Relaxed surfaces of Sr8V6O19 (C2/m)

Miller indices refer to the conventional cell with roughly a = 5.5 Å, b = 28.0 Å, c = 5.5 Å, beta = 90.2°. A slab's termination, or an adsorbate's site, needn't be the most stable one. Unless it was free, the lattice is the bulk crystal's, which may come from another functional.

A (010) slab (19 O, 8 Sr and 6 V atoms, net moment 8 μB), relaxed in r2SCAN with the first 13 atoms held:
33
Lattice="5.4399 0 0 0.0221 5.441 0 0 0 27.0971" pbc="T T F"
Sr 1.388 1.382 11.55
Sr 4.074 4.059 11.55
O 4.205 1.238 11.711
O 1.257 4.203 11.711
O 2.72 0 13.549
V 4.034 1.411 13.549
O 0.011 2.72 13.549
O 2.731 2.72 13.549
V 1.428 4.03 13.549
O 4.205 1.238 15.386
O 1.257 4.203 15.386
Sr 1.388 1.382 15.547
Sr 4.074 4.059 15.547
O 4.023 1.424 7.723
O 1.439 4.017 7.723
Sr 1.395 1.39 7.906
Sr 4.067 4.051 7.906
O 0 0 9.596
V 4.104 1.342 9.633
V 1.358 4.099 9.633
O 2.72 0 9.694
O 0.011 2.72 9.695
O 2.731 2.72 9.801
O 2.731 2.72 17.296
O 2.72 0 17.403
O 0.011 2.72 17.402
O 0 0 17.502
V 4.104 1.342 17.464
V 1.358 4.099 17.464
Sr 1.395 1.39 19.191
Sr 4.067 4.051 19.191
O 4.023 1.424 19.375
O 1.439 4.017 19.375

A (001) slab (38 O, 16 Sr and 12 V atoms, net moment 16 μB), relaxed in r2SCAN with the first 28 atoms held:
66
Lattice="5.441 0 0 -2.7205 14.0041 0 0 0 26.2796" pbc="T T F"
O 1.233 1.838 11.66
O -1.487 12.166 11.66
V 1.406 0 11.831
Sr 4.053 1.998 11.802
V 1.336 3.901 11.759
Sr 4.056 5.68 11.8
O 1.404 5.849 11.818
O -1.316 8.156 11.818
Sr 1.336 8.324 11.8
V -1.385 10.103 11.759
Sr 1.333 12.006 11.802
O 2.709 0 13.14
O 5.43 0 13.14
O 2.709 3.742 13.14
O -0.011 3.847 13.14
O 2.709 10.157 13.14
O -0.011 10.262 13.14
V 4.013 0 14.449
Sr 1.366 1.998 14.477
V 4.083 3.901 14.52
Sr 1.363 5.68 14.479
O 4.014 5.849 14.462
O 1.294 8.156 14.462
Sr -1.358 8.324 14.479
V 1.362 10.103 14.52
Sr -1.355 12.006 14.477
O 4.186 1.838 14.62
O 1.465 12.166 14.62
O -0.099 3.704 7.822
O -0.133 10.046 7.849
O 3.337 0.858 7.915
O 1.413 12.059 8.733
Sr 1.368 1.94 8.929
V 4.239 4.152 9.036
V 1.121 9.998 9.023
Sr 1.355 5.74 9.132
O 3.997 5.937 9.081
Sr -1.401 8.327 9.124
Sr -1.388 11.971 9.125
V 1.27 13.804 9.06
O 1.308 8.098 9.187
O 0.108 0.128 9.888
O 2.675 3.69 9.946
O 2.751 10.152 10.106
O 0.138 13.974 10.45
O -0.122 3.887 10.453
O 0.044 10.218 10.477
O 2.557 0.067 15.849
O 2.57 3.777 15.842
O 2.797 10.084 15.8
O -0.13 3.827 16.34
O 0.073 10.248 16.27
Sr 4.017 5.757 17.147
O 1.369 5.97 17.123
O -1.307 8.108 17.13
V 1.461 4.161 17.227
Sr 1.33 8.335 17.158
V -1.554 9.953 17.227
O -1.611 12.225 17.228
Sr 3.909 2.046 17.325
Sr 1.432 11.93 17.348
V -0.992 13.845 17.374
O 0.667 1.163 17.459
O 2.516 3.767 18.504
O 2.692 10.072 18.469
O 0.309 13.914 18.451

A (021) slab (57 O, 24 Sr and 18 V atoms, net moment 24 μB), relaxed in r2SCAN with the first 39 atoms held:
99
Lattice="5.441 0 0 2.6984 15.0236 0 0 0 30.6121" pbc="T T F"
Sr 6.752 13.662 12.247
V 4.083 5.121 12.645
O 2.709 0.985 12.771
O 5.43 0.985 12.771
V 4.034 11.872 12.896
Sr 1.366 3.332 13.294
O 4.186 3.234 13.485
Sr 6.755 10.229 13.579
O 4.103 10.078 13.656
O 2.698 5.548 13.916
O 5.419 5.636 13.882
V 4.013 1.459 13.991
O 5.408 12.52 14.126
O 2.687 12.422 14.164
Sr 4.034 7.764 14.536
O 6.823 7.928 14.492
Sr 4.064 14.63 14.741
O 6.884 14.831 14.816
V 1.314 6.091 15.142
O 2.698 1.97 15.306
V 6.781 12.872 15.47
O 1.211 4.132 15.796
Sr 4.031 4.333 15.871
O 6.713 11.035 16.12
Sr 4.061 11.199 16.076
O 5.408 6.541 16.448
O 2.687 6.442 16.487
V 1.383 2.481 16.621
O 2.676 13.327 16.73
O 5.397 13.415 16.696
Sr 6.782 8.734 17.033
O 3.992 8.885 16.956
O 1.211 0.705 17.127
Sr 4.031 0.608 17.318
V 4.061 7.091 17.716
O 2.687 2.955 17.841
O 5.408 2.955 17.841
V 4.012 13.842 17.967
Sr 1.343 5.301 18.365
O 3.534 0.063 7.571
V 4.081 9.653 8.07
Sr 1.601 1.552 8.3
O 4.034 7.901 8.309
Sr 6.803 8.122 8.693
O 5.441 10.429 8.833
O 5.556 3.576 8.852
O 2.698 10.356 8.943
O 2.748 3.545 8.99
V 6.76 14.5 9.063
Sr 4.065 5.591 9.454
O 1.435 5.917 9.512
O 6.801 12.786 9.519
O 0.18 0.075 9.697
Sr 4.048 12.629 9.805
V 1.336 4.088 9.945
O 2.846 0.134 10.184
V 6.792 10.862 10.275
O 1.343 2.309 10.795
Sr 4.115 2.403 10.887
O 6.751 8.971 10.96
Sr 4.076 9.229 11.204
O 5.47 4.576 11.364
V 1.353 0.541 11.492
O 2.781 4.524 11.459
O 5.429 11.389 11.533
O 2.721 11.357 11.598
O 4.039 6.933 11.882
Sr 1.369 6.695 12
O 3.997 13.714 12.024
Sr 6.727 12.261 18.617
O 4.203 5.185 18.784
O 4.039 12.041 18.77
V 4 3.393 18.996
O 5.439 7.616 19.031
O 2.723 7.526 19.06
O 5.315 14.462 19.191
O 8.004 14.463 19.261
Sr 4.028 9.725 19.399
O 6.806 9.983 19.659
Sr 1.292 1.496 19.872
O 4.311 2.082 20.129
O 2.271 3.787 20.244
V 6.771 8.114 20.319
V 6.772 14.747 20.723
Sr 4.121 6.455 20.958
O 1.188 6.092 21.104
O 6.666 12.954 21.134
Sr 4.04 13.335 21.186
O 2.749 0.434 21.63
V 1.76 4.553 21.709
O 2.65 8.538 21.722
O 5.386 8.595 21.736
O 5.378 0.23 21.834
Sr 6.752 10.791 21.964
O 3.932 11.066 22.373
O 0.669 3.528 22.466
Sr 4.111 2.226 22.565
O 3.189 4.708 22.591
V 4.012 9.318 22.572
